Relaxed crystal structures

TaNbO5 (P-1), relaxed in r2SCAN:
{"group": "P-1", "cell": {"a": 6.865, "b": 4.88, "c": 5.551, "alpha": 90.22, "beta": 103.24, "gamma": 68.98}, "sites": [["Nb", "2i", 0.2754, 0.1094, 0.2586], ["Ta", "2i", 0.2856, 0.6152, 0.76], ["O", "2i", -0.0027, 0.1057, 0.2473], ["O", "2i", 0.7804, 0.5562, 0.5262], ["O", "2i", 0.779, 0.6656, 1.0243], ["O", "2i", 0.591, 0.1354, 0.3722], ["O", "2i", 0.5887, 0.2772, 0.8726]]}

LiNbO3 (Pca21), relaxed in r2SCAN:
{"group": "Pbc2_1", "cell": {"a": 5.13, "b": 5.442, "c": 15.201}, "sites": [["Li", "4a", 0.2496, 0.6689, 0.027], ["Li", "4a", 0.2593, 0.7374, 0.2732], ["Nb", "4a", 0.2458, 0.2094, 0.1375], ["Nb", "4a", 0.2529, 0.226, 0.3882], ["O", "4a", 0.3773, 0.2792, 0.003], ["O", "4a", 0.1228, 0.1825, 0.2518], ["O", "4a", 0.5725, 0.0515, 0.1553], ["O", "4a", 0.545, -0.0097, 0.3432], ["O", "4a", 0.9438, 0.436, 0.0923], ["O", "4a", 0.9312, 0.3901, 0.406]]}

RbNbO3 (Cm), relaxed in r2SCAN:
{"group": "Cm", "cell": {"a": 5.723, "b": 5.714, "c": 4.212, "beta": 90.36}, "sites": [["Rb", "2a", 0, 0, 0], ["Nb", "2a", 0.4862, 0, 0.5236], ["O", "2a", 0.5071, 0, 0.9588], ["O", "4b", 0.265, 0.2477, 0.4786]]}
